Relaxed structures from a DFT study of B at the coincidence interface of Mo(110) with Si-terminated 3C-SiC(111)

They can include metastable forms and reference structures, such as a clean host or a free molecule. Learned potentials proposed many of the starting structures, and made any amorphous part.

A periodic cell (BC40Mo70Si40), relaxed in r2SCAN with the first 32 atoms held:
151
Lattice="-2.7286 7.7175 0 -10.9142 0 0 0.1092 -0.5503 23.1472" pbc="T T T"
Si -10.949 0.038 20.033
Si -5.492 0.038 20.033
Si -10.917 6.227 20.016
Si -5.46 6.227 20.016
Si -8.182 1.572 20.094
Si -2.725 1.572 20.094
Si -10.912 3.148 20.081
Si -5.455 3.148 20.081
Si -8.202 4.701 20.083
Si -2.745 4.701 20.083
C -7.278 0.025 20.551
C -1.821 0.025 20.551
C -10.006 4.699 20.576
C -4.549 4.699 20.576
C -12.711 6.24 20.667
C -7.254 6.24 20.667
C -10.028 1.592 20.796
C -4.571 1.592 20.796
C -7.26 3.145 20.77
C -1.803 3.145 20.77
Mo -10.318 -0.107 22.623
Mo -4.861 -0.107 22.623
Mo -8.581 2.448 22.64
Mo -3.124 2.448 22.64
Mo -12.339 5.031 22.587
Mo -6.882 5.031 22.587
Mo -7.63 -0.115 22.688
Mo -2.173 -0.115 22.688
Mo -11.343 2.441 22.689
Mo -5.886 2.441 22.689
Mo -9.587 5.02 22.696
Mo -4.13 5.02 22.696
Mo -9.604 1.71 1.717
Mo -6.866 1.725 1.678
Mo -4.144 1.71 1.714
Mo -1.408 1.726 1.68
Mo -10.544 4.274 1.67
Mo -7.812 4.296 1.706
Mo -5.088 4.275 1.669
Mo -2.352 4.295 1.707
Mo -11.454 6.846 1.712
Mo -5.996 6.846 1.709
Mo -8.692 6.864 1.718
Mo -3.236 6.863 1.72
Mo -10.528 0.43 3.922
Mo -7.797 0.418 3.931
Mo -5.071 0.424 3.917
Mo -2.338 0.423 3.939
Mo -11.435 2.998 3.924
Mo -8.698 3.001 3.912
Mo -5.974 3.006 3.911
Mo -3.24 2.999 3.906
Mo -12.329 5.561 3.922
Mo -9.609 5.578 3.935
Mo -6.874 5.568 3.917
Mo -4.151 5.588 3.931
Mo -9.633 1.723 6.134
Mo -6.883 1.711 6.104
Mo -4.163 1.721 6.125
Mo -1.426 1.72 6.144
Mo -5.025 4.3 6.106
Mo -11.449 6.841 6.112
Mo -8.691 6.836 6.133
Mo -5.98 6.866 6.139
Mo -3.239 6.857 6.14
Mo -10.486 4.263 6.161
Mo -7.794 4.276 6.161
Mo -2.324 4.276 6.152
Mo -7.919 0.388 8.23
Mo -5.868 3.066 8.257
Mo -10.579 0.402 8.415
Mo -5.127 0.368 8.401
Mo -2.415 0.48 8.361
Mo -11.363 2.978 8.42
Mo -3.243 3.011 8.404
Mo -12.267 5.47 8.406
Mo -6.811 5.499 8.4
Mo -9.55 5.6 8.419
Mo -4.082 5.646 8.406
Mo -8.664 2.95 8.46
B -6.677 1.611 9.561
Mo -1.67 -0.074 10.627
Mo -9.999 1.639 10.624
Mo -4.593 1.678 10.606
Mo -1.889 3.186 10.632
Mo -10.177 4.591 10.62
Mo -4.745 4.64 10.597
Mo -12.946 6.253 10.642
Mo -7.12 -0.103 10.726
Mo -7.469 6.302 10.653
Mo -7.334 3.243 10.766
Si -8.259 1.599 12.544
Si -2.787 1.595 12.514
Si -11.004 3.131 12.536
Si -2.829 4.687 12.525
Si -11.029 6.201 12.54
Si -5.535 6.235 12.525
Si -10.974 0.06 12.56
Si -5.498 0.067 12.588
Si -5.533 3.16 12.565
Si -8.303 4.732 12.556
C -7.343 0.047 13.146
C -1.882 0.06 13.161
C -10.068 1.6 13.157
C -4.602 1.615 13.152
C -1.891 3.141 13.152
C -7.352 3.157 13.162
C -10.096 4.678 13.173
C -4.62 4.691 13.164
C -12.814 6.223 13.179
C -7.332 6.242 13.19
Si -7.327 0.046 15.042
Si -7.335 3.144 15.045
Si -1.874 3.139 15.044
Si -1.869 0.055 15.05
Si -10.055 1.599 15.051
Si -4.594 1.604 15.052
Si -10.061 4.68 15.058
Si -4.598 4.688 15.054
Si -12.783 6.222 15.059
Si -7.317 6.227 15.066
C -9.134 0.057 15.643
C -3.676 0.064 15.649
C -6.414 1.596 15.644
C -0.954 1.597 15.653
C -9.141 3.14 15.659
C -3.682 3.145 15.657
C -11.868 4.674 15.651
C -6.407 4.676 15.651
C -9.132 6.223 15.651
C -3.677 6.228 15.655
Si -9.118 0.053 17.543
Si -3.661 0.056 17.547
Si -11.853 4.676 17.549
Si -6.394 4.676 17.549
Si -6.402 1.596 17.556
Si -0.944 1.597 17.56
Si -9.128 3.142 17.566
Si -3.67 3.144 17.565
Si -9.124 6.219 17.554
Si -3.667 6.221 17.556
C -10.92 0.056 18.145
C -5.464 0.055 18.144
C -10.941 6.221 18.116
C -5.484 6.222 18.117
C -8.218 1.607 18.176
C -2.761 1.609 18.178
C -10.942 3.126 18.174
C -5.485 3.126 18.172
C -8.191 4.676 18.165
C -2.735 4.678 18.166

A periodic cell (BC40Mo70Si40), relaxed in r2SCAN with the first 32 atoms held:
151
Lattice="-2.7286 7.7175 0 -10.9142 0 0 0.1092 -0.5503 23.1472" pbc="T T T"
Si -10.949 0.038 20.033
Si -5.492 0.038 20.033
Si -10.917 6.227 20.016
Si -5.46 6.227 20.016
Si -8.182 1.572 20.094
Si -2.725 1.572 20.094
Si -10.912 3.148 20.081
Si -5.455 3.148 20.081
Si -8.202 4.701 20.083
Si -2.745 4.701 20.083
C -7.278 0.025 20.551
C -1.821 0.025 20.551
C -10.006 4.699 20.576
C -4.549 4.699 20.576
C -12.711 6.24 20.667
C -7.254 6.24 20.667
C -10.028 1.592 20.796
C -4.571 1.592 20.796
C -7.26 3.145 20.77
C -1.803 3.145 20.77
Mo -10.318 -0.107 22.623
Mo -4.861 -0.107 22.623
Mo -8.581 2.448 22.64
Mo -3.124 2.448 22.64
Mo -12.339 5.031 22.587
Mo -6.882 5.031 22.587
Mo -7.63 -0.115 22.688
Mo -2.173 -0.115 22.688
Mo -11.343 2.441 22.689
Mo -5.886 2.441 22.689
Mo -9.587 5.02 22.696
Mo -4.13 5.02 22.696
Mo -9.604 1.708 1.715
Mo -6.869 1.724 1.68
Mo -4.146 1.708 1.715
Mo -1.409 1.722 1.68
Mo -10.547 4.274 1.669
Mo -7.812 4.295 1.707
Mo -5.089 4.273 1.67
Mo -2.357 4.293 1.709
Mo -11.456 6.844 1.709
Mo -5.998 6.845 1.711
Mo -8.693 6.862 1.719
Mo -3.24 6.862 1.719
Mo -10.534 0.422 3.921
Mo -7.799 0.423 3.929
Mo -5.076 0.419 3.918
Mo -2.345 0.416 3.945
Mo -11.44 2.989 3.914
Mo -8.705 2.998 3.904
Mo -5.979 2.998 3.92
Mo -3.249 2.991 3.908
Mo -12.34 5.56 3.908
Mo -9.617 5.577 3.933
Mo -6.877 5.563 3.923
Mo -4.162 5.581 3.934
Mo -9.641 1.72 6.127
Mo -6.883 1.737 6.11
Mo -4.176 1.712 6.148
Mo -1.425 1.693 6.148
Mo -2.353 4.241 6.115
Mo -10.508 4.271 6.123
Mo -5.049 4.272 6.142
Mo -3.242 6.839 6.148
Mo -11.443 6.858 6.108
Mo -8.691 6.86 6.129
Mo -5.986 6.857 6.149
Mo -7.796 4.284 6.152
Mo -7.84 0.548 8.253
Mo -12.331 5.389 8.259
Mo -10.554 0.36 8.444
Mo -5.138 0.41 8.433
Mo -2.428 0.451 8.373
Mo -11.397 2.935 8.398
Mo -8.721 3.014 8.392
Mo -5.932 2.993 8.411
Mo -3.27 2.97 8.418
Mo -6.811 5.488 8.4
Mo -9.529 5.641 8.37
Mo -4.094 5.604 8.42
B -11.259 6.651 9.553
Mo -1.67 -0.06 10.637
Mo -4.482 1.632 10.626
Mo -9.964 1.66 10.606
Mo -7.349 3.2 10.612
Mo -1.904 3.219 10.617
Mo -4.764 4.61 10.611
Mo -10.257 4.691 10.575
Mo -7.477 6.29 10.658
Mo -7.174 -0.055 10.773
Mo -12.932 6.255 10.797
Si -8.245 1.614 12.533
Si -2.771 1.592 12.527
Si -10.993 3.143 12.521
Si -5.544 3.128 12.527
Si -8.276 4.692 12.521
Si -5.517 6.226 12.521
Si -10.977 0.089 12.591
Si -5.464 0.057 12.59
Si -2.829 4.655 12.552
Si -10.977 6.222 12.591
C -7.316 0.071 13.163
C -1.877 0.057 13.175
C -10.055 1.615 13.158
C -4.588 1.609 13.157
C -7.341 3.149 13.158
C -1.872 3.132 13.161
C -10.067 4.671 13.169
C -4.622 4.67 13.159
C -12.803 6.224 13.172
C -7.318 6.217 13.176
Si -7.313 0.059 15.049
Si -7.323 3.142 15.048
Si -4.596 4.68 15.049
Si -1.865 0.051 15.059
Si -10.046 1.604 15.054
Si -4.586 1.603 15.053
Si -1.863 3.136 15.051
Si -10.048 4.679 15.056
Si -12.779 6.221 15.052
Si -7.31 6.22 15.057
C -9.127 0.058 15.639
C -3.673 0.059 15.649
C -11.859 4.675 15.647
C -9.124 6.226 15.648
C -6.401 1.6 15.654
C -0.946 1.594 15.658
C -9.131 3.141 15.662
C -3.673 3.143 15.658
C -6.401 4.673 15.653
C -3.671 6.222 15.652
Si -9.114 0.053 17.542
Si -3.658 0.054 17.547
Si -11.847 4.677 17.548
Si -6.39 4.676 17.55
Si -6.396 1.597 17.561
Si -0.939 1.596 17.562
Si -9.122 3.142 17.568
Si -3.665 3.143 17.566
Si -9.118 6.22 17.553
Si -3.663 6.218 17.554
C -10.916 0.054 18.144
C -5.46 0.055 18.145
C -10.937 6.222 18.115
C -5.48 6.221 18.117
C -8.214 1.606 18.176
C -2.757 1.607 18.177
C -10.938 3.127 18.173
C -5.48 3.126 18.174
C -8.187 4.677 18.166
C -2.73 4.677 18.166

A periodic cell (BC40Mo70Si40), relaxed in r2SCAN with the first 32 atoms held:
151
Lattice="-2.7286 7.7175 0 -10.9142 0 0 0.1092 -0.5503 23.1472" pbc="T T T"
Si -10.949 0.038 20.033
Si -5.492 0.038 20.033
Si -10.917 6.227 20.016
Si -5.46 6.227 20.016
Si -8.182 1.572 20.094
Si -2.725 1.572 20.094
Si -10.912 3.148 20.081
Si -5.455 3.148 20.081
Si -8.202 4.701 20.083
Si -2.745 4.701 20.083
C -7.278 0.025 20.551
C -1.821 0.025 20.551
C -10.006 4.699 20.576
C -4.549 4.699 20.576
C -12.711 6.24 20.667
C -7.254 6.24 20.667
C -10.028 1.592 20.796
C -4.571 1.592 20.796
C -7.26 3.145 20.77
C -1.803 3.145 20.77
Mo -10.318 -0.107 22.623
Mo -4.861 -0.107 22.623
Mo -8.581 2.448 22.64
Mo -3.124 2.448 22.64
Mo -12.339 5.031 22.587
Mo -6.882 5.031 22.587
Mo -7.63 -0.115 22.688
Mo -2.173 -0.115 22.688
Mo -11.343 2.441 22.689
Mo -5.886 2.441 22.689
Mo -9.587 5.02 22.696
Mo -4.13 5.02 22.696
Mo -9.609 1.721 1.716
Mo -6.871 1.735 1.678
Mo -4.153 1.721 1.714
Mo -1.418 1.736 1.679
Mo -10.555 4.286 1.667
Mo -7.819 4.305 1.706
Mo -5.095 4.287 1.669
Mo -2.362 4.306 1.706
Mo -11.461 6.857 1.709
Mo -8.701 6.875 1.718
Mo -6.002 6.857 1.71
Mo -3.242 6.877 1.718
Mo -10.546 0.441 3.916
Mo -7.813 0.442 3.933
Mo -5.089 0.451 3.917
Mo -2.355 0.451 3.937
Mo -11.45 3.02 3.916
Mo -8.718 3.014 3.899
Mo -5.992 3.017 3.921
Mo -3.256 3.021 3.908
Mo -12.347 5.587 3.92
Mo -9.629 5.606 3.931
Mo -6.886 5.589 3.913
Mo -4.168 5.599 3.934
Mo -9.657 1.729 6.114
Mo -1.45 1.748 6.138
Mo -6.899 1.75 6.149
Mo -10.523 4.304 6.123
Mo -7.812 4.313 6.111
Mo -5.052 4.295 6.122
Mo -11.459 6.893 6.139
Mo -8.725 6.905 6.128
Mo -5.981 6.916 6.105
Mo -3.256 6.876 6.138
Mo -4.202 1.763 6.162
Mo -2.35 4.301 6.15
Mo -6.776 5.641 8.198
Mo -8.782 2.98 8.282
Mo -10.616 0.414 8.419
Mo -7.912 0.501 8.405
Mo -5.156 0.466 8.438
Mo -2.438 0.527 8.386
Mo -11.413 2.994 8.393
Mo -3.301 3.033 8.413
Mo -6 3.081 8.441
Mo -12.302 5.496 8.377
Mo -9.582 5.708 8.374
Mo -4.108 5.651 8.406
B -8.056 4.528 9.553
Mo -1.649 -0.089 10.635
Mo -9.944 1.582 10.618
Mo -4.494 1.617 10.623
Mo -1.883 3.157 10.616
Mo -10.088 4.551 10.613
Mo -4.717 4.585 10.596
Mo -12.884 6.277 10.627
Mo -7.111 -0.119 10.666
Mo -7.479 6.205 10.715
Mo -7.335 3.026 10.81
Si -2.758 1.555 12.518
Si -10.975 3.087 12.53
Si -2.794 4.658 12.506
Si -10.963 6.18 12.529
Si -5.498 6.197 12.52
Si -10.949 0.02 12.566
Si -5.501 0.047 12.586
Si -8.239 1.523 12.582
Si -5.492 3.101 12.566
Si -8.247 4.641 12.584
C -1.862 3.106 13.145
C -7.316 -0.002 13.187
C -1.851 0.021 13.163
C -10.049 1.557 13.165
C -4.566 1.566 13.169
C -7.312 3.083 13.187
C -10.059 4.63 13.157
C -4.59 4.652 13.154
C -12.769 6.187 13.164
C -7.304 6.201 13.165
Si -1.854 3.114 15.039
Si -4.577 4.66 15.047
Si -7.306 0.018 15.068
Si -1.849 0.027 15.05
Si -10.039 1.571 15.059
Si -4.572 1.573 15.06
Si -7.305 3.106 15.059
Si -10.04 4.651 15.051
Si -12.758 6.195 15.051
Si -7.295 6.199 15.052
C -3.656 0.034 15.65
C -11.847 4.649 15.646
C -6.386 4.65 15.647
C -3.654 6.201 15.648
C -9.118 0.032 15.65
C -6.389 1.565 15.663
C -0.939 1.573 15.654
C -9.121 3.114 15.659
C -3.662 3.121 15.656
C -9.109 6.192 15.651
Si -9.109 0.038 17.547
Si -3.649 0.038 17.547
Si -11.84 4.661 17.547
Si -6.381 4.662 17.548
Si -6.388 1.58 17.565
Si -0.934 1.583 17.561
Si -9.117 3.127 17.567
Si -3.658 3.13 17.565
Si -9.109 6.201 17.555
Si -3.654 6.205 17.552
C -10.912 0.043 18.145
C -5.452 0.039 18.147
C -10.93 6.207 18.116
C -5.472 6.208 18.117
C -8.209 1.593 18.178
C -2.752 1.595 18.177
C -10.932 3.114 18.174
C -5.474 3.114 18.173
C -8.179 4.662 18.167
C -2.723 4.665 18.165

A periodic cell (BC40Mo70Si40), relaxed in r2SCAN with the first 32 atoms held:
151
Lattice="-2.7286 7.7175 0 -10.9142 0 0 0.1092 -0.5503 23.1472" pbc="T T T"
Si -10.949 0.038 20.033
Si -5.492 0.038 20.033
Si -10.917 6.227 20.016
Si -5.46 6.227 20.016
Si -8.182 1.572 20.094
Si -2.725 1.572 20.094
Si -10.912 3.148 20.081
Si -5.455 3.148 20.081
Si -8.202 4.701 20.083
Si -2.745 4.701 20.083
C -7.278 0.025 20.551
C -1.821 0.025 20.551
C -10.006 4.699 20.576
C -4.549 4.699 20.576
C -12.711 6.24 20.667
C -7.254 6.24 20.667
C -10.028 1.592 20.796
C -4.571 1.592 20.796
C -7.26 3.145 20.77
C -1.803 3.145 20.77
Mo -10.318 -0.107 22.623
Mo -4.861 -0.107 22.623
Mo -8.581 2.448 22.64
Mo -3.124 2.448 22.64
Mo -12.339 5.031 22.587
Mo -6.882 5.031 22.587
Mo -7.63 -0.115 22.688
Mo -2.173 -0.115 22.688
Mo -11.343 2.441 22.689
Mo -5.886 2.441 22.689
Mo -9.587 5.02 22.696
Mo -4.13 5.02 22.696
Mo -9.628 1.698 1.718
Mo -6.89 1.716 1.684
Mo -4.173 1.698 1.719
Mo -1.434 1.715 1.685
Mo -10.57 4.267 1.67
Mo -7.837 4.282 1.71
Mo -5.113 4.268 1.672
Mo -2.382 4.283 1.71
Mo -11.483 6.834 1.71
Mo -6.025 6.834 1.71
Mo -8.721 6.854 1.723
Mo -3.264 6.854 1.724
Mo -10.582 0.404 3.92
Mo -7.847 0.405 3.942
Mo -5.123 0.41 3.926
Mo -2.393 0.402 3.942
Mo -11.487 2.975 3.925
Mo -8.753 2.979 3.912
Mo -6.026 2.978 3.927
Mo -3.3 2.984 3.918
Mo -12.385 5.546 3.924
Mo -6.928 5.545 3.923
Mo -9.666 5.561 3.932
Mo -4.211 5.563 3.941
Mo -6.971 1.686 6.141
Mo -4.242 1.685 6.149
Mo -1.506 1.678 6.135
Mo -10.584 4.23 6.124
Mo -7.87 4.236 6.149
Mo -2.419 4.245 6.145
Mo -11.519 6.838 6.133
Mo -8.768 6.823 6.139
Mo -6.068 6.831 6.147
Mo -3.322 6.826 6.144
Mo -9.695 1.685 6.152
Mo -5.136 4.251 6.162
Mo -9.719 5.564 8.292
Mo -10.65 0.375 8.402
Mo -7.96 0.41 8.396
Mo -5.243 0.395 8.387
Mo -2.539 0.402 8.4
Mo -11.489 2.911 8.389
Mo -8.787 2.947 8.409
Mo -6.004 2.946 8.4
Mo -3.336 2.959 8.389
Mo -12.413 5.435 8.366
Mo -6.966 5.443 8.399
Mo -4.203 5.614 8.414
B -8.503 5.396 10.252
Mo -10.43 4.511 10.548
Mo -1.529 0.093 10.63
Mo -9.934 1.633 10.613
Mo -4.484 1.663 10.617
Mo -1.935 3.181 10.63
Mo -7.371 3.364 10.635
Mo -4.602 4.583 10.615
Mo -12.826 6.3 10.614
Mo -6.738 6.572 10.598
Mo -9.681 7.445 10.597
Si -5.417 0.084 12.542
Si -8.161 1.608 12.477
Si -2.725 1.589 12.535
Si -5.478 3.168 12.532
Si -2.729 4.693 12.539
Si -8.207 4.759 12.484
Si -10.937 6.22 12.511
Si -10.874 0.065 12.586
Si -10.942 3.115 12.562
Si -5.379 6.243 12.611
C -7.257 0.06 13.107
C -4.542 1.626 13.149
C -7.281 3.174 13.124
C -10.003 4.688 13.129
C -7.246 6.253 13.147
C -1.773 0.079 13.199
C -9.97 1.606 13.151
C -1.821 3.134 13.175
C -4.521 4.683 13.184
C -12.721 6.231 13.183
Si -7.267 0.056 15.017
Si -9.99 1.606 15.047
Si -4.546 1.612 15.045
Si -7.282 3.154 15.02
Si -10.003 4.686 15.031
Si -7.26 6.237 15.042
Si -1.801 0.069 15.076
Si -1.822 3.14 15.059
Si -4.537 4.686 15.067
Si -12.722 6.227 15.062
C -9.075 0.064 15.636
C -3.624 0.071 15.644
C -6.367 1.605 15.632
C -9.088 3.151 15.648
C -11.811 4.677 15.647
C -6.357 4.683 15.639
C -9.079 6.231 15.629
C -0.892 1.607 15.667
C -3.632 3.144 15.668
C -3.619 6.231 15.664
Si -9.083 0.058 17.539
Si -3.632 0.059 17.544
Si -6.375 1.601 17.548
Si -11.818 4.679 17.547
Si -6.366 4.68 17.542
Si -9.092 6.224 17.542
Si -0.908 1.603 17.567
Si -9.096 3.148 17.559
Si -3.641 3.144 17.57
Si -3.633 6.222 17.56
C -10.889 0.058 18.147
C -5.439 0.059 18.14
C -10.912 6.225 18.112
C -5.458 6.225 18.115
C -8.192 1.612 18.173
C -2.733 1.609 18.179
C -10.912 3.131 18.175
C -5.461 3.129 18.169
C -8.165 4.682 18.161
C -2.706 4.678 18.168

A periodic cell (BC40Mo69Si40), relaxed in r2SCAN with the first 32 atoms held:
150
Lattice="-2.7286 7.7175 0 -10.9142 0 0 0.1092 -0.5503 23.1472" pbc="T T T"
Si -10.949 0.038 20.033
Si -5.492 0.038 20.033
Si -10.917 6.227 20.016
Si -5.46 6.227 20.016
Si -8.182 1.572 20.094
Si -2.725 1.572 20.094
Si -10.912 3.148 20.081
Si -5.455 3.148 20.081
Si -8.202 4.701 20.083
Si -2.745 4.701 20.083
C -7.278 0.025 20.551
C -1.821 0.025 20.551
C -10.006 4.699 20.576
C -4.549 4.699 20.576
C -12.711 6.24 20.667
C -7.254 6.24 20.667
C -10.028 1.592 20.796
C -4.571 1.592 20.796
C -7.26 3.145 20.77
C -1.803 3.145 20.77
Mo -10.318 -0.107 22.623
Mo -4.861 -0.107 22.623
Mo -8.581 2.448 22.64
Mo -3.124 2.448 22.64
Mo -12.339 5.031 22.587
Mo -6.882 5.031 22.587
Mo -7.63 -0.115 22.688
Mo -2.173 -0.115 22.688
Mo -11.343 2.441 22.689
Mo -5.886 2.441 22.689
Mo -9.587 5.02 22.696
Mo -4.13 5.02 22.696
Mo -9.591 1.696 1.73
Mo -6.852 1.713 1.693
Mo -4.133 1.694 1.73
Mo -1.399 1.713 1.69
Mo -10.533 4.263 1.682
Mo -7.797 4.28 1.723
Mo -5.076 4.262 1.686
Mo -2.343 4.279 1.722
Mo -11.441 6.832 1.724
Mo -8.68 6.848 1.738
Mo -5.984 6.832 1.724
Mo -3.225 6.848 1.732
Mo -10.502 0.403 3.937
Mo -5.045 0.399 3.949
Mo -11.41 2.977 3.934
Mo -8.672 2.975 3.935
Mo -3.218 2.971 3.933
Mo -6.852 5.534 3.941
Mo -7.771 0.396 3.966
Mo -2.315 0.393 3.954
Mo -5.939 2.961 3.963
Mo -12.315 5.542 3.953
Mo -4.13 5.544 3.956
Mo -9.586 5.555 3.958
Mo -4.089 1.649 6.217
Mo -9.598 1.695 6.158
Mo -6.836 1.678 6.173
Mo -1.393 1.669 6.156
Mo -10.472 4.244 6.165
Mo -7.751 4.242 6.176
Mo -4.998 4.226 6.171
Mo -2.293 4.219 6.19
Mo -11.395 6.82 6.154
Mo -8.649 6.817 6.182
Mo -5.929 6.817 6.161
Mo -3.215 6.823 6.168
B -2.098 0.222 7.94
Mo -7.841 0.438 8.333
Mo -10.552 0.355 8.371
Mo -5.879 2.936 8.449
Mo -8.671 2.972 8.427
Mo -12.238 5.443 8.419
Mo -6.721 5.475 8.432
Mo -9.499 5.598 8.422
Mo -4.04 5.574 8.37
Mo -4.965 0.341 8.473
Mo -3.189 2.844 8.459
Mo -11.378 2.912 8.458
Mo -2.018 0.165 10.097
Mo -7.139 -0.051 10.599
Mo -10.012 1.643 10.599
Mo -4.594 1.697 10.648
Mo -7.373 3.252 10.63
Mo -10.221 4.659 10.609
Mo -4.748 4.697 10.602
Mo -13.089 6.342 10.599
Mo -1.922 3.252 10.659
Mo -7.508 6.29 10.673
Si -0.177 0.11 12.473
Si -8.288 1.626 12.5
Si -2.82 1.608 12.493
Si -11.033 3.172 12.521
Si -5.58 3.191 12.532
Si -8.318 4.728 12.532
Si -2.866 4.734 12.515
Si -11.057 6.271 12.486
Si -5.551 6.328 12.461
Si -5.566 0.106 12.564
C -7.387 0.089 13.143
C -10.117 1.626 13.108
C -4.645 1.65 13.137
C -7.388 3.176 13.138
C -1.93 3.177 13.126
C -10.126 4.723 13.13
C -4.668 4.744 13.121
C -12.861 6.286 13.118
C -7.367 6.275 13.141
C -1.927 0.105 13.177
Si -7.358 0.076 15.035
Si -10.087 1.62 15.016
Si -4.623 1.629 15.032
Si -7.36 3.162 15.032
Si -1.903 3.166 15.021
Si -10.088 4.711 15.026
Si -4.629 4.72 15.022
Si -12.816 6.259 15.015
Si -7.343 6.252 15.029
Si -1.899 0.083 15.05
C -9.164 0.083 15.626
C -3.707 0.086 15.639
C -6.438 1.619 15.64
C -0.979 1.626 15.642
C -9.17 3.163 15.633
C -3.71 3.173 15.636
C -11.896 4.706 15.62
C -6.433 4.7 15.629
C -9.155 6.247 15.631
C -3.701 6.251 15.639
Si -9.136 0.068 17.531
Si -3.679 0.068 17.537
Si -11.868 4.694 17.53
Si -6.409 4.691 17.535
Si -9.137 6.232 17.54
Si -3.68 6.233 17.543
Si -6.416 1.61 17.551
Si -0.958 1.615 17.55
Si -9.145 3.155 17.55
Si -3.685 3.159 17.552
C -10.934 0.068 18.14
C -5.478 0.066 18.142
C -10.954 6.235 18.108
C -5.497 6.234 18.111
C -8.233 1.619 18.17
C -2.774 1.621 18.171
C -10.955 3.142 18.166
C -5.498 3.139 18.167
C -8.204 4.688 18.157
C -2.747 4.69 18.159

A periodic cell (BC40Mo70Si40), relaxed in r2SCAN with the first 32 atoms held:
151
Lattice="-2.7286 7.7175 0 -10.9142 0 0 0.1092 -0.5503 23.1472" pbc="T T T"
Si -10.949 0.038 20.033
Si -5.492 0.038 20.033
Si -10.917 6.227 20.016
Si -5.46 6.227 20.016
Si -8.182 1.572 20.094
Si -2.725 1.572 20.094
Si -10.912 3.148 20.081
Si -5.455 3.148 20.081
Si -8.202 4.701 20.083
Si -2.745 4.701 20.083
C -7.278 0.025 20.551
C -1.821 0.025 20.551
C -10.006 4.699 20.576
C -4.549 4.699 20.576
C -12.711 6.24 20.667
C -7.254 6.24 20.667
C -10.028 1.592 20.796
C -4.571 1.592 20.796
C -7.26 3.145 20.77
C -1.803 3.145 20.77
Mo -10.318 -0.107 22.623
Mo -4.861 -0.107 22.623
Mo -8.581 2.448 22.64
Mo -3.124 2.448 22.64
Mo -12.339 5.031 22.587
Mo -6.882 5.031 22.587
Mo -7.63 -0.115 22.688
Mo -2.173 -0.115 22.688
Mo -11.343 2.441 22.689
Mo -5.886 2.441 22.689
Mo -9.587 5.02 22.696
Mo -4.13 5.02 22.696
Mo -9.604 1.712 1.716
Mo -6.868 1.728 1.681
Mo -4.145 1.714 1.715
Mo -1.408 1.729 1.68
Mo -10.544 4.278 1.67
Mo -7.813 4.299 1.706
Mo -5.09 4.278 1.669
Mo -2.354 4.298 1.709
Mo -11.455 6.848 1.71
Mo -5.996 6.849 1.712
Mo -8.693 6.867 1.719
Mo -3.238 6.866 1.72
Mo -10.532 0.432 3.921
Mo -7.797 0.43 3.931
Mo -5.074 0.43 3.918
Mo -2.341 0.428 3.939
Mo -11.437 3.002 3.922
Mo -8.704 3.007 3.912
Mo -5.98 3.007 3.919
Mo -3.248 3.003 3.909
Mo -12.334 5.565 3.917
Mo -9.614 5.585 3.935
Mo -6.877 5.571 3.923
Mo -4.154 5.587 3.935
Mo -9.635 1.734 6.141
Mo -6.88 1.736 6.116
Mo -4.168 1.738 6.134
Mo -1.423 1.724 6.142
Mo -5.054 4.28 6.135
Mo -2.333 4.278 6.143
Mo -11.437 6.869 6.112
Mo -8.69 6.863 6.133
Mo -5.977 6.867 6.125
Mo -3.243 6.857 6.136
Mo -10.505 4.284 6.152
Mo -7.798 4.29 6.156
Mo -7.872 0.477 8.272
Mo -10.591 0.361 8.425
Mo -5.09 0.431 8.371
Mo -2.416 0.486 8.35
Mo -11.382 2.996 8.416
Mo -8.713 3.014 8.406
Mo -5.946 2.971 8.413
Mo -3.257 3.023 8.405
Mo -12.257 5.525 8.354
Mo -6.826 5.499 8.393
Mo -4.114 5.602 8.378
Mo -9.541 5.668 8.421
B -11.458 6.987 9.953
Mo -1.757 -0.042 10.629
Mo -6.87 0.247 10.578
Mo -9.873 1.512 10.594
Mo -4.458 1.638 10.601
Mo -1.89 3.127 10.628
Mo -7.357 3.255 10.638
Mo -4.795 4.62 10.582
Mo -10.303 4.712 10.613
Mo -2.352 6.045 10.659
Mo -7.426 6.263 10.656
Si -0.087 0.043 12.55
Si -8.22 1.609 12.525
Si -10.982 3.118 12.502
Si -5.537 3.119 12.537
Si -8.277 4.701 12.532
Si -11 6.237 12.475
Si -5.511 6.202 12.538
Si -5.466 0.05 12.604
Si -2.778 1.568 12.562
Si -2.835 4.609 12.604
C -7.327 0.048 13.126
C -10.052 1.581 13.123
C -10.078 4.683 13.13
C -12.797 6.211 13.135
C -1.881 0.032 13.192
C -4.589 1.599 13.179
C -7.341 3.147 13.16
C -1.862 3.101 13.178
C -4.626 4.646 13.194
C -7.317 6.216 13.188
Si -7.319 0.043 15.033
Si -10.046 1.586 15.03
Si -7.327 3.136 15.046
Si -10.057 4.679 15.027
Si -12.778 6.212 15.036
Si -1.865 0.038 15.069
Si -4.586 1.595 15.068
Si -1.858 3.12 15.063
Si -4.601 4.666 15.073
Si -7.311 6.213 15.066
C -9.128 0.046 15.628
C -6.408 1.588 15.648
C -9.141 3.135 15.641
C -11.86 4.668 15.64
C -9.129 6.217 15.64
C -3.673 0.05 15.66
C -0.94 1.581 15.658
C -3.671 3.132 15.673
C -6.406 4.665 15.664
C -3.668 6.21 15.655
Si -9.115 0.047 17.535
Si -11.847 4.673 17.543
Si -9.122 6.214 17.548
Si -3.659 0.048 17.552
Si -6.4 1.59 17.558
Si -0.935 1.59 17.563
Si -9.128 3.138 17.556
Si -3.664 3.136 17.574
Si -6.393 4.67 17.555
Si -3.659 6.212 17.556
C -10.914 0.049 18.145
C -5.462 0.05 18.145
C -10.938 6.218 18.113
C -5.479 6.216 18.119
C -8.218 1.603 18.17
C -2.755 1.601 18.18
C -10.939 3.123 18.171
C -5.482 3.12 18.175
C -8.192 4.672 18.163
C -2.728 4.672 18.168
